Relaxed crystal structures

AlF3 (R-3m), relaxed in r2SCAN:
{"group": "R-3m", "cell": {"a": 6.09, "c": 10.024}, "sites": [["Al", "6c", 0, 0, 0.1804], ["F", "3a", 0, 0, 0], ["F", "6c", 0, 0, 0.3482], ["F", "9d", 0.5, 0, 0.5]]}

AlF3 (R32), relaxed in r2SCAN:
{"group": "R32", "cell": {"a": 4.769, "c": 13.505}, "sites": [["Al", "6c", 0, 0, 0.0933], ["F", "9d", 0.2818, 0, 0], ["F", "9e", 0.6228, 0, 0.5]]}
